Relaxed structures from a DFT study of vanadium on W's site in free-standing monolayer WSSe (Janus 2H)

They can include metastable forms and reference structures, such as a clean host or a free molecule. Learned potentials proposed many of the starting structures, and made any amorphous part.

A slab (S36Se36VW35, charge +2, net moment 3 μB), relaxed in r2SCAN+rVV10:
108
Lattice="19.4011 0 0 -9.7005 16.8018 0 0 0 19" pbc="T T F"
Se 0 1.848 7.947
Se 3.223 1.861 7.909
Se 6.465 1.869 7.888
Se 9.701 1.869 7.879
Se 12.936 1.869 7.887
Se 16.178 1.861 7.909
Se -1.617 4.676 7.885
Se 1.618 4.676 7.885
Se 4.852 4.664 7.888
Se 8.084 4.667 7.883
Se 11.317 4.667 7.883
Se 14.55 4.664 7.888
Se -3.236 7.468 7.88
Se 0 7.471 7.88
Se 3.236 7.468 7.88
Se 6.469 7.466 7.879
Se 9.701 7.467 7.883
Se 12.933 7.466 7.879
Se -4.851 10.265 7.88
Se -1.617 10.268 7.873
Se 1.617 10.268 7.873
Se 4.851 10.265 7.88
Se 8.087 10.268 7.888
Se 11.314 10.268 7.888
Se -6.46 13.063 7.885
Se -3.231 13.066 7.88
Se 0 13.068 7.873
Se 3.231 13.066 7.879
Se 6.46 13.062 7.885
Se 9.701 13.079 7.908
Se -8.1 15.878 7.946
Se -4.842 15.865 7.885
Se -1.615 15.87 7.88
Se 1.615 15.87 7.88
Se 4.842 15.865 7.885
Se 8.1 15.878 7.946
V 0 -0.001 9.621
W 6.473 0.002 9.584
W 9.701 0.003 9.58
W 12.928 0.002 9.584
W -1.618 2.835 9.606
W 1.618 2.835 9.607
W 4.847 2.798 9.593
W 8.088 2.799 9.583
W 11.314 2.799 9.583
W 14.555 2.798 9.593
W -3.238 5.605 9.584
W 0 5.607 9.584
W 3.238 5.604 9.584
W 6.468 5.604 9.583
W 9.701 5.601 9.583
W 12.933 5.604 9.583
W -1.618 8.406 9.577
W 1.618 8.406 9.577
W 4.853 8.4 9.58
W 8.081 8.398 9.583
W 11.321 8.398 9.583
W 14.549 8.4 9.58
W -3.229 11.198 9.577
W 0 11.202 9.573
W 3.229 11.198 9.577
W 6.466 11.195 9.584
W 9.701 11.206 9.593
W 12.935 11.195 9.584
W -8.056 13.984 9.606
W -4.845 13.999 9.584
W -1.612 14 9.577
W 1.612 13.999 9.577
W 4.845 13.999 9.584
W 8.056 13.984 9.606
W -6.437 16.785 9.607
W 6.437 16.785 9.606
S 0 1.864 11.092
S 3.233 1.866 11.127
S 6.474 1.868 11.118
S 9.701 1.866 11.117
S 12.928 1.868 11.118
S 16.169 1.866 11.127
S -1.619 4.696 11.126
S 1.62 4.696 11.126
S 4.855 4.673 11.118
S 8.085 4.667 11.115
S 11.317 4.667 11.114
S 14.547 4.673 11.118
S -3.234 7.475 11.112
S 0 7.479 11.111
S 3.234 7.475 11.112
S 6.467 7.468 11.117
S 9.701 7.466 11.115
S 12.935 7.467 11.117
S -4.844 10.264 11.112
S -1.613 10.27 11.11
S 1.614 10.27 11.11
S 4.844 10.264 11.112
S 8.082 10.261 11.118
S 11.32 10.261 11.118
S -6.444 13.051 11.126
S -3.224 13.062 11.111
S 0 13.065 11.11
S 3.224 13.062 11.111
S 6.444 13.051 11.126
S 9.701 13.068 11.127
S -8.086 15.87 11.093
S -4.824 15.857 11.126
S -1.61 15.865 11.112
S 1.611 15.865 11.112
S 4.824 15.857 11.126
S 8.086 15.87 11.092

A slab (S36Se36VW35, charge +2, net moment 1 μB), relaxed in r2SCAN+rVV10:
108
Lattice="19.4011 0 0 -9.7005 16.8018 0 0 0 19" pbc="T T F"
Se 0.001 1.841 7.938
Se 3.224 1.859 7.909
Se 6.465 1.867 7.887
Se 9.699 1.867 7.878
Se 12.935 1.869 7.885
Se 16.173 1.863 7.895
Se -1.617 4.669 7.889
Se 1.618 4.674 7.883
Se 4.849 4.662 7.884
Se 8.083 4.668 7.882
Se 11.318 4.666 7.88
Se 14.549 4.665 7.885
Se -3.233 7.466 7.876
Se -0.002 7.468 7.877
Se 3.236 7.468 7.879
Se 6.47 7.465 7.878
Se 9.699 7.466 7.882
Se 12.933 7.468 7.878
Se -4.852 10.263 7.878
Se -1.616 10.268 7.872
Se 1.619 10.266 7.872
Se 4.85 10.265 7.879
Se 8.087 10.27 7.884
Se 11.315 10.268 7.887
Se -6.458 13.063 7.881
Se -3.229 13.065 7.88
Se 0 13.067 7.872
Se 3.232 13.069 7.877
Se 6.462 13.062 7.882
Se 9.702 13.08 7.909
Se -4.843 15.862 7.881
Se -1.614 15.871 7.878
Se 1.617 15.868 7.876
Se 4.849 15.867 7.888
Se 8.105 15.879 7.937
Se -8.099 15.877 7.95
W 12.926 0.003 9.582
W 16.153 -0.001 9.599
V 19.39 0.005 9.616
W -1.623 2.812 9.599
W 1.609 2.831 9.603
W 4.849 2.798 9.591
W 8.087 2.803 9.582
W 11.311 2.798 9.581
W 14.558 2.796 9.588
W 0.005 5.606 9.583
W 3.239 5.605 9.582
W 6.463 5.6 9.581
W 9.705 5.598 9.581
W 12.932 5.607 9.581
W 16.16 5.605 9.582
W -4.847 8.397 9.578
W -1.617 8.407 9.575
W 1.612 8.403 9.575
W 4.856 8.397 9.578
W 8.081 8.404 9.581
W 11.316 8.396 9.581
W -6.464 11.2 9.583
W -3.233 11.194 9.576
W 0.005 11.198 9.572
W 3.229 11.203 9.575
W 6.465 11.194 9.582
W 9.702 11.203 9.591
W -8.051 13.977 9.606
W -4.843 13.997 9.583
W -1.611 14.004 9.576
W 1.611 13.998 9.575
W 4.849 13.994 9.582
W 8.052 13.991 9.603
W -6.43 16.785 9.606
W -3.232 16.798 9.583
W 0.005 16.8 9.578
S 0.001 1.859 11.089
S 3.232 1.865 11.122
S 6.474 1.866 11.115
S 9.7 1.864 11.113
S 12.929 1.868 11.113
S 16.163 1.869 11.128
S -1.62 4.685 11.115
S 1.619 4.692 11.123
S 4.852 4.671 11.117
S 8.084 4.669 11.112
S 11.318 4.666 11.112
S 14.547 4.671 11.113
S -3.231 7.472 11.111
S -0.002 7.477 11.109
S 3.233 7.475 11.109
S 6.468 7.466 11.113
S 9.699 7.465 11.112
S 12.935 7.469 11.113
S -4.845 10.262 11.11
S -1.613 10.27 11.107
S 1.616 10.268 11.107
S 4.844 10.263 11.108
S 8.081 10.264 11.117
S 11.321 10.261 11.115
S -6.441 13.052 11.127
S -3.222 13.061 11.108
S 0 13.063 11.107
S 3.225 13.064 11.109
S 6.446 13.052 11.123
S 9.701 13.071 11.122
S -8.092 15.872 11.083
S -4.824 15.853 11.127
S -1.609 15.866 11.11
S 1.613 15.863 11.111
S 4.833 15.861 11.116
S 8.09 15.87 11.089

A slab (S36Se36VW35, net moment 1 μB), relaxed in r2SCAN+rVV10:
108
Lattice="19.4011 0 0 -9.7005 16.8018 0 0 0 19" pbc="T T F"
Se 0 1.844 7.942
Se 3.227 1.863 7.899
Se 6.465 1.867 7.887
Se 9.701 1.867 7.883
Se 12.938 1.866 7.888
Se 16.178 1.86 7.905
Se -1.615 4.672 7.889
Se 1.617 4.67 7.89
Se 4.849 4.664 7.888
Se 8.084 4.666 7.884
Se 11.318 4.666 7.885
Se 14.553 4.663 7.888
Se -3.234 7.467 7.881
Se 0.001 7.47 7.881
Se 3.235 7.468 7.881
Se 6.468 7.466 7.883
Se 9.701 7.467 7.884
Se 12.933 7.466 7.882
Se -4.85 10.266 7.879
Se -1.616 10.267 7.877
Se 1.617 10.267 7.878
Se 4.85 10.266 7.881
Se 8.085 10.269 7.887
Se 11.316 10.269 7.886
Se -6.464 13.067 7.886
Se -3.231 13.066 7.879
Se 0 13.067 7.877
Se 3.231 13.065 7.881
Se 6.464 13.066 7.889
Se 9.701 13.075 7.898
Se -8.103 15.879 7.934
Se -4.848 15.865 7.887
Se -1.616 15.868 7.88
Se 1.616 15.868 7.881
Se 4.846 15.863 7.889
Se 8.104 15.879 7.941
W 9.7 -0.001 9.579
W 12.928 -0.002 9.584
W -1.617 2.823 9.602
W 1.619 2.816 9.6
W 4.848 2.798 9.588
W 8.085 2.8 9.582
W 11.317 2.799 9.583
W 14.555 2.797 9.591
W -3.236 5.606 9.584
W 0.001 5.611 9.585
W 3.236 5.607 9.584
W 6.467 5.6 9.582
W 9.701 5.6 9.582
W 12.935 5.6 9.583
W -4.85 8.401 9.579
W -1.616 8.404 9.578
W 1.617 8.403 9.579
W 4.85 8.401 9.58
W 8.084 8.4 9.582
W 11.318 8.399 9.582
W -6.463 11.196 9.582
W -3.231 11.199 9.577
W 0 11.201 9.576
W 3.231 11.199 9.578
W 6.462 11.195 9.584
W 9.701 11.203 9.588
W -8.071 13.989 9.597
W -4.842 13.996 9.582
W -1.614 14 9.577
W 1.614 13.999 9.578
W 4.842 13.995 9.585
W 8.071 13.991 9.599
V -9.693 16.797 9.61
W -6.45 16.796 9.597
W -3.228 16.799 9.582
W 6.447 16.79 9.602
S 0 1.857 11.078
S 3.236 1.865 11.123
S 6.471 1.865 11.112
S 9.7 1.865 11.111
S 12.931 1.865 11.114
S 16.17 1.865 11.123
S -1.618 4.69 11.119
S 1.619 4.686 11.118
S 4.851 4.67 11.113
S 8.085 4.666 11.112
S 11.317 4.666 11.112
S 14.55 4.67 11.114
S -3.233 7.474 11.111
S 0 7.478 11.111
S 3.234 7.473 11.112
S 6.467 7.467 11.111
S 9.701 7.466 11.111
S 12.935 7.468 11.111
S -4.845 10.265 11.11
S -1.615 10.269 11.107
S 1.615 10.269 11.108
S 4.845 10.264 11.112
S 8.081 10.265 11.113
S 11.321 10.265 11.112
S -6.451 13.057 11.115
S -3.225 13.062 11.109
S -0.001 13.065 11.107
S 3.224 13.061 11.111
S 6.452 13.056 11.117
S 9.702 13.066 11.122
S -8.091 15.872 11.078
S -4.833 15.859 11.115
S -1.612 15.864 11.11
S 1.611 15.864 11.111
S 4.83 15.857 11.119
S 8.092 15.872 11.078

A slab (S36Se36VW35, charge +1, net moment 2 μB), relaxed in r2SCAN+rVV10:
108
Lattice="19.4011 0 0 -9.7005 16.8018 0 0 0 19" pbc="T T F"
Se -0.001 1.845 7.936
Se 3.232 1.866 7.894
Se 6.467 1.868 7.884
Se 9.7 1.87 7.879
Se 12.938 1.869 7.887
Se 16.178 1.858 7.908
Se -1.615 4.676 7.884
Se 1.618 4.666 7.89
Se 4.851 4.667 7.884
Se 8.086 4.668 7.88
Se 11.318 4.667 7.882
Se 14.551 4.665 7.885
Se -3.235 7.467 7.879
Se 0.001 7.471 7.876
Se 3.236 7.468 7.876
Se 6.469 7.465 7.879
Se 9.7 7.468 7.882
Se 12.934 7.467 7.879
Se -4.851 10.267 7.879
Se -1.616 10.268 7.872
Se 1.617 10.266 7.873
Se 4.85 10.265 7.879
Se 8.088 10.27 7.887
Se 11.315 10.269 7.885
Se -6.458 13.065 7.883
Se -3.23 13.067 7.876
Se -0.001 13.069 7.873
Se 3.231 13.066 7.879
Se 6.458 13.061 7.882
Se 9.698 13.082 7.909
Se -8.103 15.878 7.936
Se -4.85 15.87 7.889
Se -1.615 15.87 7.875
Se 1.614 15.869 7.878
Se 4.84 15.863 7.882
Se 8.102 15.878 7.952
V 0.023 0.012 9.614
W 3.241 0.005 9.598
W 9.7 0.001 9.577
W 12.927 0 9.582
W -1.612 2.833 9.601
W 1.624 2.804 9.598
W 4.851 2.801 9.586
W 8.084 2.803 9.58
W 11.315 2.798 9.581
W 14.557 2.801 9.59
W 0.001 5.611 9.582
W 3.237 5.61 9.581
W 6.469 5.6 9.58
W 9.702 5.601 9.58
W 12.934 5.603 9.581
W 16.163 5.602 9.582
W -4.85 8.401 9.577
W -1.616 8.406 9.575
W 1.618 8.402 9.575
W 4.851 8.4 9.577
W 8.081 8.4 9.581
W 11.32 8.399 9.581
W -3.229 11.199 9.575
W 0.001 11.202 9.572
W 3.229 11.198 9.576
W 6.464 11.195 9.583
W 9.704 11.207 9.591
W 12.933 11.197 9.582
W -8.051 13.988 9.602
W -4.841 13.998 9.582
W -1.615 14.003 9.574
W 1.612 13.999 9.575
W 4.846 13.999 9.582
W 8.047 13.979 9.605
W -3.224 16.8 9.581
W 6.43 16.783 9.605
S -0.003 1.864 11.088
S 3.243 1.872 11.128
S 6.473 1.865 11.112
S 9.698 1.867 11.111
S 12.93 1.868 11.113
S 16.17 1.863 11.121
S -1.616 4.694 11.12
S 1.621 4.681 11.113
S 4.852 4.673 11.112
S 8.087 4.668 11.112
S 11.317 4.666 11.111
S 14.547 4.673 11.115
S -3.233 7.473 11.108
S 0 7.479 11.109
S 3.235 7.474 11.111
S 6.466 7.465 11.111
S 9.7 7.467 11.111
S 12.937 7.469 11.112
S -4.845 10.266 11.108
S -1.613 10.27 11.106
S 1.614 10.267 11.106
S 4.843 10.263 11.109
S 8.083 10.264 11.114
S 11.321 10.262 11.116
S 6.441 13.049 11.126
S -6.442 13.055 11.121
S -3.224 13.062 11.108
S -0.002 13.067 11.105
S 3.224 13.063 11.107
S 9.699 13.074 11.12
S -8.088 15.867 11.088
S -4.835 15.865 11.113
S -1.61 15.866 11.11
S 1.609 15.864 11.109
S 4.821 15.856 11.125
S 8.094 15.874 11.079

A slab (S36Se36VW35, charge +1), relaxed in r2SCAN+rVV10:
108
Lattice="19.4011 0 0 -9.7005 16.8018 0 0 0 19" pbc="T T F"
Se -0.001 1.832 7.944
Se 3.233 1.87 7.892
Se 6.47 1.866 7.883
Se 9.699 1.866 7.881
Se 12.939 1.869 7.889
Se 16.186 1.855 7.914
Se -1.613 4.678 7.883
Se 1.619 4.664 7.891
Se 4.848 4.665 7.888
Se 8.085 4.669 7.882
Se 11.321 4.664 7.885
Se 14.551 4.661 7.889
Se -3.233 7.466 7.883
Se 0.001 7.468 7.881
Se 3.235 7.47 7.878
Se 6.47 7.465 7.882
Se 9.699 7.465 7.881
Se 12.933 7.468 7.881
Se -4.853 10.267 7.878
Se -1.617 10.269 7.875
Se 1.618 10.266 7.878
Se 4.848 10.264 7.878
Se 8.084 10.269 7.887
Se 11.319 10.264 7.883
Se -6.471 13.074 7.89
Se -3.232 13.066 7.877
Se -0.002 13.066 7.875
Se 3.233 13.066 7.881
Se 6.471 13.066 7.891
Se 9.697 13.066 7.892
Se -8.109 15.882 7.918
Se -4.858 15.868 7.89
Se -1.618 15.87 7.878
Se 1.617 15.867 7.883
Se 4.842 15.858 7.883
Se 8.112 15.885 7.944
W 3.234 0.018 9.593
W 12.933 0.005 9.584
W -1.61 2.846 9.605
W 1.615 2.8 9.597
W 4.859 2.794 9.587
W 8.086 2.805 9.581
W 11.313 2.795 9.583
W 14.563 2.792 9.593
W 0.006 5.603 9.585
W 3.235 5.615 9.584
W 6.465 5.598 9.582
W 9.704 5.598 9.581
W 12.936 5.606 9.583
W 16.162 5.598 9.584
W -4.848 8.4 9.579
W -1.615 8.41 9.578
W 1.616 8.4 9.578
W 4.852 8.399 9.579
W 8.085 8.403 9.582
W 11.314 8.396 9.581
W -6.465 11.202 9.581
W -3.236 11.198 9.576
W 0.002 11.199 9.575
W 3.233 11.201 9.578
W 6.455 11.191 9.584
W 9.709 11.195 9.586
W -4.838 13.994 9.583
W -1.616 14.004 9.576
W 1.609 13.995 9.578
W 4.851 13.993 9.585
W 8.083 14.002 9.597
W 11.302 13.991 9.593
V -9.645 16.769 9.605
W -3.234 16.798 9.581
W 0.001 16.799 9.579
W 6.43 16.771 9.605
S -0.003 1.841 11.076
S 3.243 1.873 11.123
S 6.476 1.864 11.113
S 9.697 1.863 11.112
S 12.93 1.868 11.115
S 16.18 1.859 11.115
S -1.615 4.697 11.125
S 1.624 4.678 11.117
S 4.85 4.669 11.111
S 8.085 4.669 11.112
S 11.32 4.665 11.111
S 14.547 4.669 11.115
S -3.231 7.472 11.108
S -0.001 7.476 11.11
S 3.234 7.476 11.113
S 6.469 7.466 11.11
S 9.699 7.464 11.112
S 12.935 7.471 11.111
S -4.848 10.266 11.109
S -1.616 10.272 11.107
S 1.616 10.267 11.107
S 4.843 10.262 11.113
S 8.081 10.266 11.111
S 11.324 10.26 11.112
S -6.461 13.067 11.108
S -3.225 13.062 11.108
S -0.004 13.064 11.107
S 3.225 13.063 11.11
S 6.461 13.055 11.117
S 9.7 13.055 11.123
S -8.096 15.875 11.089
S -4.847 15.862 11.109
S -1.615 15.867 11.11
S 1.613 15.863 11.108
S 4.825 15.85 11.125
S 8.104 15.883 11.076

A slab (S36Se36VW35, charge +1, net moment 2 μB), relaxed in HSE06:
108
Lattice="19.3317 0 0 -9.6658 16.7417 0 0 0 19" pbc="T T F"
Se -0.001 1.844 7.939
Se 16.123 1.849 7.918
Se 3.223 1.86 7.893
Se 6.445 1.862 7.886
Se 9.666 1.863 7.881
Se 12.892 1.863 7.891
Se 1.614 4.65 7.892
Se 14.499 4.647 7.888
Se -1.61 4.665 7.883
Se 4.835 4.65 7.886
Se 8.057 4.652 7.882
Se 11.278 4.65 7.885
Se -3.224 7.441 7.881
Se 0.002 7.444 7.878
Se 3.225 7.441 7.878
Se 6.447 7.439 7.882
Se 9.666 7.441 7.885
Se 12.887 7.44 7.882
Se -4.833 10.229 7.881
Se -1.61 10.231 7.874
Se 1.611 10.229 7.875
Se 4.833 10.226 7.881
Se 8.059 10.233 7.891
Se 11.274 10.233 7.888
Se -6.431 13.015 7.883
Se -3.218 13.021 7.878
Se -0.002 13.022 7.875
Se 3.216 13.018 7.882
Se 6.429 13.011 7.882
Se 9.664 13.039 7.919
Se -8.069 15.819 7.939
Se -4.831 15.815 7.891
Se -1.61 15.814 7.878
Se 1.606 15.814 7.881
Se 4.817 15.804 7.883
Se 8.064 15.816 7.965
V 0.031 0.018 9.616
W 3.231 0.01 9.596
W 6.454 -0.001 9.578
W 9.664 0.002 9.575
W 12.881 -0.001 9.581
W -1.598 2.836 9.603
W 1.624 2.792 9.595
W 4.834 2.791 9.584
W 8.057 2.793 9.578
W 11.275 2.789 9.58
W 14.504 2.792 9.591
W 0 5.591 9.579
W 3.227 5.589 9.579
W 6.447 5.58 9.578
W 9.667 5.581 9.578
W 12.889 5.582 9.579
W 16.105 5.582 9.58
W -4.834 8.37 9.576
W -1.609 8.375 9.572
W 1.613 8.372 9.572
W 4.834 8.368 9.576
W 8.053 8.37 9.58
W 11.279 8.371 9.58
W -3.217 11.16 9.572
W 0 11.161 9.57
W 3.218 11.156 9.574
W 6.44 11.155 9.581
W 9.669 11.164 9.591
W 12.887 11.156 9.58
W -8.008 13.938 9.603
W -4.824 13.947 9.579
W 4.826 13.947 9.581
W 8.005 13.921 9.609
W -1.609 13.953 9.572
W 1.604 13.95 9.573
W 6.393 16.715 9.608
S -0.002 1.867 11.088
S 3.234 1.866 11.126
S 6.45 1.86 11.106
S 9.664 1.861 11.105
S 12.883 1.862 11.11
S 16.117 1.855 11.115
S -1.61 4.685 11.118
S 1.617 4.665 11.108
S 4.836 4.656 11.106
S 8.057 4.652 11.106
S 11.276 4.651 11.105
S 14.496 4.657 11.112
S -3.221 7.447 11.101
S 3.223 7.446 11.105
S 6.444 7.439 11.106
S 9.666 7.44 11.105
S 12.89 7.442 11.107
S 0.002 7.452 11.103
S -4.827 10.229 11.101
S -1.608 10.233 11.1
S 1.608 10.23 11.1
S 4.825 10.224 11.104
S 8.054 10.226 11.11
S 11.281 10.225 11.112
S -6.413 13.005 11.119
S -3.211 13.017 11.102
S -0.002 13.019 11.1
S 3.21 13.014 11.102
S 6.41 12.997 11.126
S 9.665 13.03 11.115
S -8.05 15.806 11.088
S -4.817 15.809 11.108
S -1.606 15.81 11.105
S 1.601 15.808 11.104
S 4.795 15.794 11.125
S 8.059 15.813 11.076

A slab (S36Se36VW35, charge +1), relaxed in HSE06:
108
Lattice="19.3317 0 0 -9.6658 16.7417 0 0 0 19" pbc="T T F"
Se 16.132 1.847 7.925
Se 3.224 1.864 7.885
Se 6.447 1.861 7.879
Se 9.665 1.861 7.878
Se 12.894 1.862 7.888
Se 1.614 4.646 7.89
Se 11.279 4.649 7.884
Se 14.5 4.644 7.888
Se -1.606 4.668 7.874
Se 4.833 4.65 7.885
Se 8.056 4.652 7.879
Se -3.223 7.441 7.883
Se 0.003 7.443 7.881
Se 3.224 7.442 7.876
Se 6.446 7.439 7.88
Se 9.665 7.439 7.879
Se 12.887 7.441 7.878
Se -4.836 10.232 7.875
Se -1.612 10.233 7.873
Se 1.613 10.23 7.876
Se 4.833 10.228 7.876
Se 8.055 10.231 7.885
Se 11.277 10.227 7.879
Se -6.452 13.027 7.887
Se -3.224 13.022 7.873
Se -0.002 13.021 7.873
Se 3.222 13.017 7.881
Se 6.45 13.021 7.89
Se 9.664 13.018 7.884
Se -8.081 15.827 7.897
Se -4.841 15.816 7.887
Se -1.613 15.813 7.875
Se 1.61 15.812 7.883
Se 4.82 15.799 7.874
Se 0.001 1.822 7.956
Se 8.088 15.83 7.956
W 3.211 0.017 9.582
W 6.446 0.002 9.573
W 9.663 0.001 9.572
W 12.891 0.004 9.578
W 1.623 2.787 9.591
W 4.839 2.786 9.578
W 8.057 2.793 9.574
W 11.274 2.785 9.577
W 14.507 2.785 9.59
W -1.599 2.86 9.605
W 0.002 5.582 9.578
W 3.223 5.592 9.578
W 6.446 5.579 9.575
W 9.667 5.58 9.575
W 12.891 5.585 9.577
W 16.108 5.576 9.578
W -4.836 8.373 9.573
W -1.609 8.379 9.572
W 1.615 8.371 9.572
W 4.834 8.37 9.573
W 8.057 8.37 9.575
W 11.275 8.367 9.574
W -3.224 11.161 9.568
W 0 11.161 9.568
W 3.223 11.158 9.572
W 6.435 11.154 9.578
W 9.673 11.158 9.579
W 12.887 11.159 9.573
W -4.827 13.948 9.575
W 1.605 13.946 9.572
W 4.833 13.949 9.578
W 8.063 13.943 9.591
W -1.612 13.952 9.568
W 11.256 13.952 9.582
V -9.568 16.685 9.601
W 6.389 16.697 9.605
S -0.004 1.826 11.063
S 3.236 1.864 11.119
S 6.452 1.859 11.103
S 9.662 1.858 11.103
S 12.882 1.861 11.109
S 16.127 1.85 11.106
S 11.278 4.65 11.101
S -1.607 4.691 11.127
S 1.619 4.659 11.11
S 4.835 4.653 11.102
S 8.057 4.652 11.103
S 14.495 4.654 11.11
S -3.222 7.447 11.097
S 0.001 7.449 11.1
S 3.224 7.448 11.105
S 6.446 7.44 11.101
S 9.665 7.438 11.103
S 12.888 7.444 11.103
S -4.832 10.232 11.099
S -1.612 10.236 11.098
S 1.61 10.231 11.098
S 4.828 10.226 11.105
S 8.054 10.228 11.101
S 11.282 10.225 11.103
S -6.444 13.023 11.097
S -3.219 13.019 11.098
S -0.005 13.019 11.098
S 3.215 13.016 11.1
S 6.441 13.01 11.109
S 9.669 13.007 11.119
S -8.062 15.816 11.1
S -4.834 15.811 11.097
S -1.612 15.81 11.099
S 1.605 15.808 11.097
S 4.8 15.788 11.127
S 8.082 15.832 11.063

A slab (S36Se36VW35, net moment 1 μB), relaxed in HSE06:
108
Lattice="19.3317 0 0 -9.6658 16.7417 0 0 0 19" pbc="T T F"
Se 0.004 1.838 7.947
Se 16.13 1.849 7.919
Se 3.22 1.859 7.893
Se 6.443 1.862 7.888
Se 9.667 1.861 7.886
Se 12.895 1.86 7.892
Se 4.833 4.65 7.889
Se 11.279 4.649 7.889
Se 14.503 4.644 7.892
Se -1.607 4.664 7.887
Se 1.613 4.652 7.891
Se 8.056 4.65 7.886
Se -3.224 7.443 7.886
Se 0.002 7.445 7.884
Se 3.224 7.442 7.884
Se 6.445 7.44 7.886
Se 9.666 7.44 7.886
Se 12.887 7.439 7.886
Se -4.835 10.232 7.882
Se -1.612 10.232 7.881
Se 1.611 10.231 7.882
Se 4.833 10.229 7.884
Se 8.055 10.231 7.889
Se 11.275 10.231 7.888
Se -6.447 13.024 7.888
Se -3.224 13.022 7.882
Se -0.002 13.022 7.881
Se 3.219 13.017 7.884
Se 6.443 13.018 7.891
Se 9.666 13.024 7.893
Se -8.08 15.826 7.918
Se -4.837 15.813 7.888
Se -1.613 15.813 7.882
Se 1.608 15.812 7.886
Se 4.823 15.801 7.887
Se 8.076 15.82 7.947
W 3.228 0.006 9.588
W 6.446 -0.001 9.579
W 9.663 0 9.578
W 12.884 -0.001 9.583
W -1.598 2.834 9.603
W 1.62 2.799 9.593
W 4.833 2.79 9.584
W 8.057 2.791 9.58
W 11.279 2.788 9.582
W 14.506 2.786 9.591
W -3.223 5.585 9.582
W 0.003 5.591 9.582
W 3.224 5.588 9.582
W 6.445 5.58 9.58
W 9.667 5.58 9.58
W 12.891 5.58 9.582
W -4.834 8.373 9.578
W -1.61 8.375 9.577
W 1.613 8.374 9.578
W 4.832 8.371 9.579
W 8.056 8.37 9.58
W 11.277 8.369 9.58
W -6.443 11.16 9.579
W -3.222 11.161 9.575
W -0.002 11.162 9.575
W 3.22 11.158 9.578
W 6.439 11.156 9.582
W 9.666 11.161 9.584
W 1.607 13.948 9.577
W 4.825 13.944 9.583
W 8.052 13.939 9.593
W 11.275 13.943 9.588
W -4.831 13.95 9.579
W -1.611 13.952 9.575
V -9.627 16.719 9.6
W 6.413 16.709 9.603
S 0.002 1.847 11.072
S 3.228 1.859 11.118
S 6.447 1.859 11.106
S 9.666 1.859 11.106
S 12.887 1.858 11.112
S 16.124 1.852 11.112
S 11.278 4.65 11.106
S -1.608 4.683 11.119
S 1.616 4.665 11.113
S 4.834 4.653 11.107
S 8.056 4.65 11.107
S 14.5 4.653 11.112
S -3.222 7.449 11.104
S 3.223 7.446 11.107
S 6.444 7.441 11.106
S 9.667 7.44 11.107
S 12.889 7.442 11.106
S 0.002 7.452 11.106
S -4.831 10.232 11.104
S -1.612 10.234 11.102
S 1.608 10.233 11.103
S 4.828 10.228 11.107
S 8.053 10.228 11.107
S 11.279 10.229 11.106
S -6.438 13.018 11.107
S -3.22 13.02 11.102
S -0.003 13.02 11.102
S 3.213 13.014 11.106
S 6.434 13.01 11.113
S 9.67 13.016 11.118
S -8.065 15.817 11.084
S -4.827 15.808 11.107
S -1.611 15.81 11.104
S 1.604 15.808 11.104
S 4.806 15.793 11.119
S 8.067 15.817 11.072

A slab (S36Se36VW35, charge +2, net moment 1 μB), relaxed in HSE06:
108
Lattice="19.3317 0 0 -9.6658 16.7417 0 0 0 19" pbc="T T F"
Se 0 1.84 7.937
Se 16.125 1.849 7.917
Se 3.221 1.859 7.889
Se 6.446 1.864 7.884
Se 9.668 1.862 7.878
Se 12.892 1.862 7.89
Se 4.837 4.649 7.884
Se 14.501 4.645 7.884
Se -1.612 4.663 7.88
Se 1.614 4.65 7.89
Se 8.056 4.651 7.88
Se 11.279 4.652 7.883
Se -3.223 7.442 7.88
Se 0.004 7.442 7.876
Se 3.223 7.44 7.875
Se 6.448 7.442 7.878
Se 9.668 7.441 7.883
Se 12.885 7.439 7.879
Se -4.832 10.228 7.88
Se -1.612 10.23 7.871
Se 1.611 10.231 7.872
Se 4.835 10.225 7.879
Se 8.059 10.234 7.889
Se 11.274 10.235 7.885
Se -6.432 13.013 7.878
Se -3.217 13.023 7.876
Se 0 13.02 7.872
Se 3.216 13.018 7.881
Se 6.43 13.012 7.878
Se 9.664 13.04 7.919
Se -8.069 15.819 7.938
Se -4.831 15.813 7.889
Se -1.611 15.813 7.875
Se 1.607 15.815 7.878
Se 4.819 15.803 7.879
Se 8.062 15.815 7.963
V 0.027 0.014 9.615
W 3.235 0.011 9.594
W 6.453 0.003 9.577
W 9.662 0 9.574
W -1.593 2.836 9.602
W 1.623 2.793 9.594
W 4.83 2.788 9.582
W 8.062 2.791 9.576
W 11.274 2.792 9.578
W 14.504 2.791 9.59
W -0.003 5.588 9.577
W 3.23 5.588 9.577
W 6.447 5.586 9.576
W 9.665 5.579 9.577
W 12.893 5.582 9.578
W 16.104 5.582 9.578
W -1.606 8.375 9.571
W 1.612 8.375 9.571
W 4.833 8.365 9.574
W 8.056 8.369 9.578
W 11.279 8.375 9.578
W 14.495 8.367 9.574
W -6.443 11.157 9.578
W -3.217 11.163 9.571
W -0.002 11.158 9.568
W 3.22 11.154 9.572
W 6.44 11.16 9.58
W 9.669 11.163 9.59
W -8.004 13.942 9.602
W -4.828 13.943 9.577
W 4.828 13.946 9.579
W 8.003 13.919 9.609
W -1.605 13.951 9.571
W 1.603 13.953 9.572
W 3.219 16.739 9.58
W 6.389 16.715 9.608
S -0.001 1.863 11.088
S 3.231 1.865 11.127
S 6.452 1.863 11.106
S 9.667 1.858 11.107
S 12.881 1.861 11.109
S 16.119 1.856 11.115
S -1.613 4.684 11.119
S 1.618 4.667 11.107
S 4.839 4.654 11.106
S 8.055 4.651 11.106
S 11.278 4.654 11.106
S 14.498 4.654 11.114
S -3.22 7.449 11.101
S 0.004 7.449 11.103
S 3.22 7.445 11.104
S 6.445 7.443 11.107
S 9.669 7.438 11.105
S 12.887 7.441 11.107
S -4.825 10.226 11.101
S -1.61 10.232 11.1
S 1.609 10.233 11.1
S 4.828 10.222 11.103
S 8.052 10.226 11.11
S 11.282 10.229 11.114
S -6.415 13.003 11.121
S -3.211 13.02 11.102
S 0 13.016 11.1
S 3.208 13.014 11.1
S 6.409 12.999 11.129
S 9.667 13.031 11.114
S -8.05 15.808 11.087
S -4.815 15.806 11.108
S -1.608 15.808 11.104
S 1.602 15.811 11.104
S 4.797 15.791 11.127
S 8.056 15.812 11.078
